Relaxed structures: P4/nmm LaCuOS(101) on P63mc AlN(10-10)

2 cells of LaCuOS(101) on 5 of AlN(10-10), with [010] along [2-423]; the film is strained by +4.0% and +0.0% in the plane and −1.2% along its normal. The learned potential PET-MAD placed the film on the substrate, for up to three pairs of terminations. DFT then relaxed up to 6 Å on each side of the interface, with the rest of the substrate held and the rest of the film rigid, and the same atoms of each slab alone.

The interface (70 Al, 24 Cu, 24 La, 70 N, 24 O and 24 S atoms), relaxed in r2SCAN+rVV10:
236
Lattice="-6.2031 4.9718 0 -3.1016 -9.9436 0 0 0 53.76" pbc="T T F"
N -6.205 -6.856 7.408
N -3.103 -6.856 7.408
N -6.205 -1.884 7.408
N -3.103 -1.884 7.408
N -6.205 3.088 7.408
Al -6.206 -5.106 7.604
Al -3.104 -5.106 7.604
Al -6.206 -0.134 7.604
Al -3.104 -0.134 7.604
Al -6.206 4.838 7.604
Al -4.653 -7.439 8.174
N -7.757 -4.367 8.237
N -4.655 -4.367 8.237
N -1.553 -4.367 8.237
Al -7.755 -2.468 8.174
Al -4.653 -2.468 8.174
Al -1.552 -2.468 8.174
N -4.655 0.605 8.237
N -1.553 0.605 8.237
Al -4.653 2.504 8.174
N -4.654 -6.879 10.047
N -7.755 -1.907 10.047
N -4.654 -1.907 10.047
N -1.552 -1.907 10.047
N -4.654 3.065 10.047
Al -7.755 -4.994 10.084
Al -4.654 -4.994 10.084
Al -7.755 -0.022 10.084
Al -4.654 -0.022 10.084
Al -1.552 -0.023 10.084
N -3.103 -9.357 10.934
Al -6.204 -7.454 10.93
Al -3.103 -7.454 10.93
N -6.205 -4.386 10.934
N -3.103 -4.386 10.934
Al -6.204 -2.482 10.93
Al -3.103 -2.482 10.93
N -6.205 0.586 10.934
N -3.103 0.586 10.934
Al -6.204 2.49 10.93
N -6.203 -6.878 12.728
N -3.102 -6.878 12.728
Al -6.203 -4.98 12.728
Al -3.102 -4.98 12.728
N -6.203 -1.906 12.728
N -3.102 -1.906 12.728
Al -6.203 -0.008 12.728
Al -3.102 -0.008 12.728
N -6.203 3.066 12.728
Al -6.203 4.963 12.728
Al -4.652 -7.466 13.624
N -7.754 -4.392 13.624
N -4.652 -4.392 13.624
N -1.551 -4.392 13.624
Al -7.754 -2.494 13.624
Al -4.652 -2.494 13.624
Al -1.551 -2.494 13.624
N -4.652 0.58 13.624
N -1.551 0.58 13.624
Al -4.652 2.478 13.624
N -4.652 -6.878 15.414
Al -7.754 -4.98 15.414
Al -4.652 -4.98 15.414
N -7.754 -1.906 15.414
N -4.652 -1.906 15.414
N -1.551 -1.906 15.414
Al -7.754 -0.008 15.414
Al -4.652 -0.008 15.414
Al -1.551 -0.008 15.414
N -4.652 3.066 15.414
N -3.102 -9.364 16.31
Al -3.102 -7.466 16.31
N -6.203 -4.392 16.31
N -3.102 -4.392 16.31
Al -6.203 -2.494 16.31
Al -3.102 -2.494 16.31
N -6.203 0.58 16.31
N -3.102 0.58 16.31
Al -6.203 2.478 16.31
Al -3.102 2.478 16.31
N -6.203 -6.878 18.101
N -3.102 -6.878 18.101
Al -6.203 -4.98 18.101
Al -3.102 -4.98 18.101
N -6.203 -1.906 18.101
N -3.102 -1.906 18.101
Al -6.203 -0.008 18.101
Al -3.102 -0.008 18.101
N -6.203 3.066 18.101
Al -6.203 4.963 18.101
Al -4.652 -7.466 18.996
N -7.754 -4.392 18.996
N -4.652 -4.392 18.996
N -1.551 -4.392 18.996
Al -7.754 -2.494 18.996
Al -4.652 -2.494 18.996
Al -1.551 -2.494 18.996
N -4.652 0.58 18.996
N -1.551 0.58 18.996
Al -4.652 2.478 18.996
N -4.666 -6.887 20.795
Al -7.75 -4.978 20.781
Al -4.664 -4.988 20.787
N -7.745 -1.902 20.788
N -4.654 -1.896 20.768
N -1.546 -1.905 20.797
Al -7.751 0 20.796
Al -4.644 0.001 20.8
Al -1.568 0 20.806
N -4.634 3.069 20.792
Al -3.121 -2.497 21.646
N -3.1 -9.366 21.66
Al -3.101 -7.474 21.655
N -6.211 -4.399 21.685
N -3.116 -4.39 21.66
Al -6.186 -2.5 21.663
N -6.19 0.592 21.689
N -3.115 0.579 21.743
Al -6.175 2.479 21.664
Al -3.106 2.47 21.726
N -3.108 -6.878 23.437
N -3.152 -1.881 23.439
Al -9.283 -4.966 23.458
Al -6.229 -4.981 23.512
Al -3.172 -4.998 23.468
N -6.122 -1.86 23.451
Al -6.172 0.049 23.509
N -6.152 3.082 23.476
N -6.202 -6.904 23.558
Al -3.113 0.008 23.6
Al -1.569 -2.501 24.087
N -1.586 -4.303 24.212
Al -7.703 -2.397 24.214
Al -4.611 -7.604 24.324
N -7.765 -4.253 24.341
Al -4.629 -2.648 24.32
N -4.695 -4.482 24.362
N -1.496 0.471 24.395
N -4.674 0.63 24.537
Al -4.654 2.521 24.489
Cu -2.278 -4.099 26.046
Cu -5.425 -0.518 25.968
O -4.353 -7.427 26.093
O -4.694 3.4 26.072
S -7.435 -1.532 26.429
La -8.848 -4.076 26.524
S -3.945 -2.467 26.514
La -5.557 -5.861 26.945
La -2.794 -0.046 27.781
La -5.803 2.255 27.827
O -0.504 -0.521 28.03
Cu -2.093 -5.366 28.221
O -3.402 2.167 28.185
Cu -5.143 -2.811 28.439
S -5.541 -0.58 29.046
S -2.397 -3.285 29.107
S -3.255 -7.035 29.52
S -6.345 -4.447 29.468
Cu -4.006 -4.733 30.043
Cu -7.132 -2.098 30.038
O -2.361 0.236 30.015
O -5.438 2.785 30.032
La -0.108 -0.096 30.571
La -3.168 2.399 30.598
La -3.611 -1.332 31.306
La -6.713 1.154 31.306
Cu -2.891 -6.66 31.879
Cu -5.992 -4.175 31.879
O -1.343 -1.678 31.863
O -4.444 0.808 31.863
S -3.644 -4.441 32.433
S -6.746 -1.956 32.433
S -4.253 -8.286 33.065
S -7.355 -5.8 33.065
Cu -5.007 -6.063 33.614
Cu -8.108 -3.577 33.614
O -3.449 -1.103 33.639
O -6.55 1.382 33.639
La -1.179 -1.447 34.194
La -4.28 1.039 34.194
La -1.626 -5.16 34.852
La -4.727 -2.674 34.852
Cu -4.006 -8.002 35.425
Cu -7.108 -5.516 35.425
O -2.459 -3.02 35.409
O -5.561 -0.534 35.409
S -4.76 -5.783 35.979
S -7.862 -3.297 35.979
S -2.267 0.316 36.611
S -5.369 2.802 36.611
Cu -6.123 -7.404 37.16
Cu -9.224 -4.919 37.16
O -4.565 -2.445 37.185
O -7.666 0.041 37.185
La -2.295 -2.788 37.74
La -5.396 -0.302 37.74
La -2.742 -6.502 38.398
La -5.843 -4.016 38.398
O -3.575 -4.361 38.955
O -6.677 -1.875 38.955
Cu -2.021 0.6 38.97
Cu -5.123 3.086 38.97
S -5.876 -7.125 39.525
S -8.978 -4.639 39.525
S -3.383 -1.025 40.157
S -6.485 1.46 40.157
O -2.579 -6.273 40.731
O -5.681 -3.787 40.731
Cu -1.036 -1.289 40.706
Cu -4.137 1.197 40.706
La -3.411 -4.13 41.286
La -6.512 -1.644 41.286
La -3.862 -7.843 41.931
La -6.963 -5.357 41.931
O -4.7 -5.717 42.523
O -7.801 -3.231 42.523
Cu -3.117 -0.715 42.499
Cu -6.219 1.771 42.499
S -0.702 -0.91 43.023
S -3.804 1.576 43.023
S -4.528 -2.387 43.604
S -7.629 0.099 43.604
Cu -2.024 -2.503 44.078
Cu -5.126 -0.017 44.078
O -3.642 -7.565 44.32
O -6.744 -5.079 44.32
La -4.523 -5.483 44.809
La -7.624 -2.997 44.809
La -1.795 0.82 45.601
La -4.897 3.306 45.601
Cu -3.842 -1.609 45.666
Cu -6.943 0.877 45.666
O -5.754 -7.011 46.068
O -8.855 -4.525 46.068
S -1.806 -2.245 46.423
S -4.907 0.241 46.423

The strained slab of P4/nmm LaCuOS(101) alone (24 Cu, 24 La, 24 O and 24 S atoms), relaxed in r2SCAN+rVV10:
96
Lattice="-6.2031 4.9718 0 -3.1016 -9.9436 0 0 0 33.6" pbc="T T F"
S -2.2 -5.64 6.662
S -5.302 -3.154 6.662
O -4.405 -8.414 6.974
O -7.506 -5.928 6.974
La -5.263 -6.29 7.427
La -8.364 -3.804 7.427
Cu -3.321 -3.785 7.489
Cu -6.423 -1.299 7.491
La -2.509 0.015 8.291
La -5.611 2.501 8.291
O -0.276 -0.378 8.753
O -3.378 2.108 8.753
Cu -2.119 -5.438 8.97
Cu -5.218 -2.952 8.971
S -2.403 -3.088 9.467
S -5.504 -0.602 9.468
S -3.21 -7.076 10.087
S -6.311 -4.589 10.086
Cu -3.95 -4.622 10.568
Cu -7.051 -2.136 10.567
O -2.315 0.259 10.571
O -5.416 2.745 10.57
La -0.046 -0.097 11.154
La -3.148 2.389 11.154
La -3.613 -1.329 11.815
La -6.714 1.157 11.815
Cu -2.892 -6.657 12.387
Cu -5.993 -4.172 12.387
O -1.344 -1.675 12.372
O -4.446 0.811 12.372
S -3.645 -4.438 12.942
S -6.747 -1.952 12.942
S -4.254 -8.283 13.574
S -7.356 -5.797 13.574
Cu -5.008 -6.06 14.123
Cu -8.109 -3.574 14.123
O -3.45 -1.101 14.148
O -6.552 1.385 14.148
La -1.18 -1.444 14.703
La -4.281 1.042 14.703
La -1.627 -5.157 15.361
La -4.729 -2.671 15.361
Cu -4.008 -7.999 15.933
Cu -7.109 -5.513 15.933
O -2.46 -3.017 15.918
O -5.562 -0.531 15.918
S -4.762 -5.78 16.488
S -7.863 -3.294 16.488
S -2.269 0.319 17.12
S -5.37 2.805 17.12
Cu -6.124 -7.402 17.669
Cu -9.226 -4.916 17.669
O -4.566 -2.442 17.694
O -7.668 0.044 17.694
La -2.296 -2.785 18.249
La -5.397 -0.299 18.249
La -2.743 -6.499 18.907
La -5.845 -4.013 18.907
O -3.576 -4.358 19.464
O -6.678 -1.872 19.464
Cu -2.022 0.603 19.479
Cu -5.124 3.089 19.479
S -5.878 -7.122 20.034
S -8.979 -4.636 20.034
S -3.385 -1.022 20.666
S -6.486 1.464 20.666
O -2.58 -6.27 21.24
O -5.682 -3.784 21.24
Cu -1.037 -1.286 21.215
Cu -4.138 1.2 21.215
La -3.412 -4.127 21.795
La -6.514 -1.641 21.795
La -3.863 -7.84 22.44
La -6.964 -5.354 22.44
O -4.701 -5.714 23.032
O -7.802 -3.228 23.032
Cu -3.118 -0.712 23.008
Cu -6.22 1.774 23.008
S -0.704 -0.907 23.531
S -3.805 1.579 23.531
S -4.529 -2.384 24.113
S -7.631 0.102 24.113
Cu -2.025 -2.5 24.587
Cu -5.127 -0.014 24.587
O -3.643 -7.562 24.829
O -6.745 -5.076 24.829
La -4.524 -5.479 25.318
La -7.625 -2.994 25.318
La -1.797 0.823 26.109
La -4.898 3.309 26.109
Cu -3.843 -1.606 26.175
Cu -6.944 0.88 26.175
O -5.755 -7.008 26.576
O -8.856 -4.522 26.576
S -1.807 -2.242 26.932
S -4.909 0.244 26.932

The interface (70 Al, 24 Cu, 24 La, 70 N, 24 O and 24 S atoms), relaxed in r2SCAN+rVV10:
236
Lattice="-6.2031 4.9718 0 -3.1016 -9.9436 0 0 0 53.76" pbc="T T F"
N -6.205 -6.856 7.042
N -3.103 -6.856 7.042
N -6.205 -1.884 7.042
N -3.103 -1.884 7.042
N -6.205 3.088 7.042
Al -6.206 -5.106 7.238
Al -3.104 -5.106 7.238
Al -6.206 -0.134 7.238
Al -3.104 -0.134 7.238
Al -6.206 4.838 7.238
Al -4.653 -7.439 7.808
Al -7.755 -2.468 7.808
Al -4.653 -2.468 7.808
Al -1.552 -2.468 7.808
Al -4.653 2.504 7.808
N -7.757 -4.367 7.871
N -4.655 -4.367 7.871
N -1.553 -4.367 7.871
N -4.655 0.605 7.871
N -1.553 0.605 7.871
N -4.654 -6.879 9.681
Al -7.755 -4.994 9.717
Al -4.654 -4.994 9.717
N -7.755 -1.907 9.681
N -4.654 -1.907 9.681
N -1.552 -1.907 9.681
Al -7.755 -0.022 9.717
Al -4.654 -0.022 9.717
Al -1.552 -0.023 9.717
N -4.654 3.065 9.681
N -3.103 -9.357 10.568
Al -6.204 -7.454 10.564
Al -3.103 -7.454 10.564
N -6.205 -4.386 10.568
N -3.103 -4.386 10.568
Al -6.204 -2.482 10.564
Al -3.103 -2.482 10.564
N -6.205 0.586 10.568
N -3.103 0.586 10.568
Al -6.204 2.49 10.564
N -6.203 -6.878 12.362
N -3.102 -6.878 12.362
Al -6.203 -4.98 12.362
Al -3.102 -4.98 12.362
N -6.203 -1.906 12.362
N -3.102 -1.906 12.362
Al -6.203 -0.008 12.362
Al -3.102 -0.008 12.362
N -6.203 3.066 12.362
Al -6.203 4.963 12.362
Al -4.652 -7.466 13.257
N -7.754 -4.392 13.257
N -4.652 -4.392 13.257
N -1.551 -4.392 13.257
Al -7.754 -2.494 13.257
Al -4.652 -2.494 13.257
Al -1.551 -2.494 13.257
N -4.652 0.58 13.257
N -1.551 0.58 13.257
Al -4.652 2.478 13.257
N -4.652 -6.878 15.048
Al -7.754 -4.98 15.048
Al -4.652 -4.98 15.048
N -7.754 -1.906 15.048
N -4.652 -1.906 15.048
N -1.551 -1.906 15.048
Al -7.754 -0.008 15.048
Al -4.652 -0.008 15.048
Al -1.551 -0.008 15.048
N -4.652 3.066 15.048
N -3.102 -9.364 15.943
Al -3.102 -7.466 15.943
N -6.203 -4.392 15.943
N -3.102 -4.392 15.943
Al -6.203 -2.494 15.943
Al -3.102 -2.494 15.943
N -6.203 0.58 15.943
N -3.102 0.58 15.943
Al -6.203 2.478 15.943
Al -3.102 2.478 15.943
N -6.203 -6.878 17.734
N -3.102 -6.878 17.734
Al -6.203 -4.98 17.734
Al -3.102 -4.98 17.734
N -6.203 -1.906 17.734
N -3.102 -1.906 17.734
Al -6.203 -0.008 17.734
Al -3.102 -0.008 17.734
N -6.203 3.066 17.734
Al -6.203 4.963 17.734
Al -4.652 -7.466 18.629
N -7.754 -4.392 18.629
N -4.652 -4.392 18.629
N -1.551 -4.392 18.629
Al -7.754 -2.494 18.629
Al -4.652 -2.494 18.629
Al -1.551 -2.494 18.629
N -4.652 0.58 18.629
N -1.551 0.58 18.629
Al -4.652 2.478 18.629
N -4.647 -6.875 20.421
Al -7.756 -4.971 20.427
Al -4.656 -4.973 20.432
N -7.747 -1.895 20.418
N -4.658 -1.91 20.439
N -1.542 -1.91 20.433
Al -7.744 0.005 20.438
Al -4.66 -0.007 20.428
Al -1.544 -0.007 20.414
N -4.662 3.073 20.418
N -3.108 -9.358 21.305
Al -3.079 -7.464 21.295
N -6.209 -4.384 21.313
N -3.105 -4.394 21.316
Al -6.225 -2.494 21.33
Al -3.098 -2.512 21.289
N -6.192 0.572 21.333
N -3.094 0.58 21.279
Al -6.189 2.461 21.327
Al -3.113 2.475 21.277
Al -3.117 -9.91 23.131
N -6.22 -6.857 23.068
N -3.066 -6.861 23.105
Al -6.267 -4.969 23.134
N -3.089 -1.882 23.134
Al -3.098 0.023 23.085
N -6.197 3.1 23.149
Al -3.044 -4.979 23.155
N -6.234 -1.906 23.166
Al -6.181 0.001 23.212
Al -4.646 -7.52 23.703
Al -4.663 -2.562 23.807
Al -1.533 -2.618 23.804
N -4.648 -4.374 23.902
N -7.787 -4.388 23.975
N -1.535 -4.366 23.951
N -4.598 0.554 23.97
N -1.579 0.651 23.982
Al -4.641 2.41 24.002
Al -7.776 -2.546 24.093
Cu -4.85 -4.576 25.727
O -4.422 2.774 25.705
La -3.231 0.715 26.269
La -8.469 -5.195 26.392
S -8.099 -2.171 26.367
O -1.404 -0.416 26.831
Cu -5.984 -2.711 27.18
Cu -7.051 -0.467 27.504
S -5.505 -4.898 27.702
S -4.814 -1.003 28.092
S -1.678 -3.533 28.222
O -2.809 1.486 28.505
O -5.565 4.015 28.636
Cu -3.917 -3.54 28.724
La -1.724 -0.702 29.137
La -4.998 1.843 29.345
La -4.515 -6.906 29.833
La -7.473 -4.344 29.962
O -3.586 -8.967 30.328
Cu -2.001 -4.166 30.429
Cu -5.169 -1.552 30.377
O -6.696 -6.527 30.456
S -4.385 -3.708 31.05
S -7.461 -1.302 31.029
S -3.785 0.1 31.644
S -6.886 2.586 31.644
O -4.589 -7.082 32.218
O -7.69 -4.596 32.218
Cu -3.031 -2.123 32.193
Cu -6.133 0.363 32.193
La -3.757 -9.225 32.773
La -6.859 -6.739 32.773
La -3.31 -5.511 33.431
La -6.412 -3.026 33.431
O -2.477 -7.652 33.988
O -5.579 -5.166 33.988
Cu -0.93 -2.669 34.004
Cu -4.031 -0.183 34.004
S -3.277 -2.402 34.558
S -6.379 0.084 34.558
S -2.669 1.442 35.19
S -5.77 3.928 35.19
Cu -1.915 -0.781 35.739
Cu -5.017 1.705 35.739
O -3.473 -5.74 35.764
O -6.574 -3.254 35.764
La -2.641 -7.883 36.319
La -5.743 -5.397 36.319
La -2.194 -4.17 36.977
La -5.296 -1.684 36.977
O -4.463 -3.824 37.534
O -7.564 -1.338 37.534
Cu -2.915 1.159 37.55
Cu -6.017 3.644 37.55
S -2.161 -1.06 38.104
S -5.263 1.426 38.104
S -4.654 -7.16 38.736
S -7.756 -4.674 38.736
O -2.357 -4.398 39.31
O -5.458 -1.912 39.31
Cu -0.799 0.561 39.285
Cu -3.901 3.047 39.285
La -4.627 -4.055 39.865
La -7.729 -1.569 39.865
La -1.078 -2.828 40.523
La -4.18 -0.342 40.523
Cu -4.901 -7.443 41.096
Cu -8.002 -4.957 41.096
O -3.347 -2.482 41.08
O -6.448 0.004 41.08
S -1.045 0.281 41.65
S -4.147 2.767 41.65
S -3.515 -5.797 42.218
S -6.616 -3.311 42.218
Cu -2.818 -8.072 42.787
Cu -5.92 -5.586 42.787
O -1.24 -3.046 42.883
O -4.341 -0.56 42.883
La -3.536 -2.739 43.337
La -6.638 -0.253 43.337
La -3.074 1.001 44.242
La -6.176 3.487 44.242
Cu -4.009 -6.357 44.442
Cu -7.11 -3.871 44.442
O -2.288 -1.187 44.682
O -5.389 1.299 44.682
S -3.157 -8.461 45.118
S -6.258 -5.975 45.118
Cu -4.86 -4.284 45.79
Cu -7.961 -1.798 45.79
S -2.565 -4.608 45.93
S -5.667 -2.122 45.93
O -3.529 0.446 46.635
O -6.631 2.932 46.635
La -2.63 -1.617 46.813
La -5.732 0.869 46.813

The strained slab of P4/nmm LaCuOS(101) alone (24 Cu, 24 La, 24 O and 24 S atoms), relaxed in r2SCAN+rVV10:
96
Lattice="-6.2031 4.9718 0 -3.1016 -9.9436 0 0 0 33.6" pbc="T T F"
La -5.239 -7.92 6.606
La -8.341 -5.434 6.606
O -1.243 -0.041 6.767
O -4.345 2.445 6.767
S -5.314 -4.933 7.508
S -8.416 -2.447 7.508
Cu -3.035 -5.273 7.647
Cu -6.137 -2.787 7.647
S -1.635 -3.595 8.324
S -4.737 -1.109 8.324
O -2.493 1.579 8.736
O -5.595 4.065 8.736
Cu -3.893 -3.217 8.992
Cu -6.995 -0.731 8.992
La -1.703 -0.606 9.182
La -4.805 1.88 9.182
La -4.34 -6.812 10.105
La -7.442 -4.326 10.105
O -3.548 -9 10.552
O -6.65 -6.514 10.552
Cu -1.954 -3.955 10.642
Cu -5.056 -1.469 10.642
S -4.385 -3.766 11.221
S -7.486 -1.28 11.221
S -3.739 0.107 11.797
S -6.841 2.593 11.797
Cu -2.986 -2.116 12.345
Cu -6.087 0.37 12.345
O -4.543 -7.075 12.371
O -7.645 -4.589 12.371
La -3.712 -9.218 12.926
La -6.814 -6.732 12.926
La -3.265 -5.505 13.584
La -6.366 -3.019 13.584
O -2.432 -7.645 14.141
O -5.533 -5.159 14.141
Cu -0.884 -2.663 14.156
Cu -3.986 -0.177 14.156
S -3.232 -2.396 14.711
S -6.333 0.09 14.711
S -2.623 1.448 15.343
S -5.725 3.934 15.343
O -3.427 -5.734 15.917
O -6.529 -3.248 15.917
Cu -1.87 -0.774 15.891
Cu -4.971 1.712 15.891
La -2.596 -7.876 16.472
La -5.698 -5.391 16.472
La -2.149 -4.163 17.13
La -5.25 -1.677 17.13
O -4.417 -3.818 17.687
O -7.519 -1.332 17.687
Cu -2.87 1.165 17.702
Cu -5.971 3.651 17.702
S -2.116 -1.054 18.256
S -5.217 1.432 18.256
S -4.609 -7.153 18.889
S -7.71 -4.668 18.889
Cu -0.753 0.568 19.437
Cu -3.855 3.053 19.437
O -2.311 -4.392 19.463
O -5.413 -1.906 19.463
La -4.581 -4.049 20.018
La -7.683 -1.563 20.018
La -1.033 -2.821 20.675
La -4.134 -0.335 20.675
Cu -4.855 -7.437 21.248
Cu -7.957 -4.951 21.248
O -3.301 -2.476 21.233
O -6.403 0.01 21.233
S -1 0.288 21.802
S -4.101 2.774 21.802
S -3.469 -5.791 22.371
S -6.571 -3.305 22.371
Cu -2.773 -8.066 22.939
Cu -5.874 -5.58 22.939
O -1.194 -3.039 23.035
O -4.296 -0.553 23.035
La -3.491 -2.732 23.489
La -6.592 -0.246 23.489
La -3.029 1.008 24.395
La -6.13 3.494 24.395
Cu -3.963 -6.35 24.595
Cu -7.065 -3.864 24.595
O -2.242 -1.181 24.835
O -5.344 1.305 24.835
S -3.111 -8.454 25.27
S -6.213 -5.969 25.27
Cu -4.814 -4.278 25.943
Cu -7.916 -1.792 25.943
S -2.52 -4.601 26.083
S -5.622 -2.115 26.083
O -3.484 0.452 26.788
O -6.585 2.938 26.788
La -2.585 -1.611 26.965
La -5.686 0.875 26.965
